Relaxed crystal structures

K2Pt3Te4 (Fmmm), relaxed in r2SCAN+rVV10:
{"group": "Fmmm", "cell": {"a": 6.443, "b": 12.589, "c": 13.014}, "sites": [["K", "8i", 0, 0, 0.3684], ["Pt", "4a", 0, 0, 0], ["Pt", "8e", 0.25, 0.25, 0], ["Te", "16m", 0, 0.1576, 0.1321]]}

Cs2Pt3Te4 (Fmmm), relaxed in r2SCAN+rVV10:
{"group": "Fmmm", "cell": {"a": 6.939, "b": 12.148, "c": 14.084}, "sites": [["Cs", "8i", 0, 0, 0.3626], ["Pt", "4a", 0, 0, 0], ["Pt", "8e", 0.25, 0.25, 0], ["Te", "16m", 0, 0.1659, 0.1201]]}

Rb2PdPt2Te4 (Fmmm), relaxed in r2SCAN+rVV10:
{"group": "Fmmm", "cell": {"a": 6.926, "b": 11.729, "c": 13.85}, "sites": [["Rb", "8i", 0, 0, 0.3644], ["Pd", "4a", 0, 0, 0], ["Pt", "8e", 0.25, 0.25, 0], ["Te", "16m", 0, 0.1687, 0.1249]]}

Na2PdPt2Se4 (Fmmm), relaxed in r2SCAN+rVV10:
{"group": "Fmmm", "cell": {"a": 6.035, "b": 11.476, "c": 11.792}, "sites": [["Na", "8i", 0, 0, 0.359], ["Pd", "4a", 0, 0, 0], ["Pt", "8e", 0.25, 0.25, 0], ["Se", "16m", 0, 0.1581, 0.1396]]}

K2NiPt2Te4 (Fmmm), relaxed in r2SCAN+rVV10:
{"group": "Fmmm", "cell": {"a": 6.889, "b": 11.295, "c": 13.531}, "sites": [["K", "8i", 0, 0, 0.367], ["Ni", "4a", 0, 0, 0], ["Pt", "8e", 0.25, 0.25, 0], ["Te", "16m", 0, 0.1613, 0.126]]}

Na2Pd3S4 (Fmmm), relaxed in r2SCAN+rVV10:
{"group": "Fmmm", "cell": {"a": 5.782, "b": 10.961, "c": 11.467}, "sites": [["Na", "8i", 0, 0, 0.3455], ["Pd", "4a", 0, 0, 0], ["Pd", "8e", 0.25, 0.25, 0], ["S", "16m", 0, 0.1579, 0.1363]]}

K2PdPt2Se4 (Fmmm), relaxed in r2SCAN+rVV10:
{"group": "Fmmm", "cell": {"a": 6.568, "b": 10.826, "c": 12.923}, "sites": [["K", "8i", 0, 0, 0.3561], ["Pd", "4a", 0, 0, 0], ["Pt", "8e", 0.25, 0.25, 0], ["Se", "16m", 0, 0.1711, 0.126]]}

Na2Pt3Se4 (Fmmm), relaxed in r2SCAN+rVV10:
{"group": "Fmmm", "cell": {"a": 5.853, "b": 12.037, "c": 11.502}, "sites": [["Na", "8i", 0, 0, 0.3609], ["Pt", "4a", 0, 0, 0], ["Pt", "8e", 0.25, 0.25, 0], ["Se", "16m", 0, 0.1531, 0.1407]]}

Rb2Pt3Te4 (Fmmm), relaxed in r2SCAN+rVV10:
{"group": "Fmmm", "cell": {"a": 6.741, "b": 12.26, "c": 13.495}, "sites": [["Rb", "8i", 0, 0, 0.3668], ["Pt", "4a", 0, 0, 0], ["Pt", "8e", 0.25, 0.25, 0], ["Te", "16m", 0, 0.1627, 0.1266]]}
